Crystal record: Na2ScTe2F (Cmmm)

This crystal was built from Na2LaTe2F (Cmmm; itself a randomly generated crystal) by replacing La by Sc.

We optimised the atoms and lattice with plane-wave PBE in GPAW, keeping the symmetry. We then ran LDA (VASP) on the result. For comparison we relaxed it with the machine-learned potential SevenNet-0.

Computing times, on virtual CPUs of a shared server
Method | k-points | One run
PBE (GPAW) | 6×6×8 | 5.5 min on 2 CPUs
LDA (VASP) | 6×6×8 | not given
SevenNet-0 | n/a | under 1 s on 1 CPU
One run is the wall time to compute the 6-atom cell from scratch, at fixed geometry with those k-points, plus any analysis of its bands, orbitals and charges, which differs between methods.

A machine-learned potential finds that this structure, once disturbed, distorts and gains at least 97 meV per atom. Spin-orbit coupling is left out of the properties listed below, though the crystal holds Te.

The crystal is orthorhombic (Cmmm). Its primitive cell in fractional coordinates:
a, b, c = 5.966, 5.966, 4.368 Å; α, β, γ = 90°, 90°, 92.47°
F 0.5 0.5 0.5
Na 0.8097 0.1903 0.5
Na 0.1903 0.8097 0.5
Te 0.5 0 0
Te 0 0.5 0
Sc 0.5 0.5 0

Property | Method and value
Band gap (eV) | PBE gives 0.28, LDA gives 0.20
Formation energy (eV/atom) | PBE gives −1.525, SevenNet-0 gives −1.552
Volume per atom (Å³) | PBE gives 25.88, SevenNet-0 gives 26.19
Bulk modulus (GPa) | SevenNet-0 gives 32

Local-orbital PBE in the program CP2K has no result, as its relaxation didn't settle in 14 steps.

At 0 K, SevenNet-0 finds it unstable, with imaginary vibration at the zone centre (down to 172i cm⁻¹).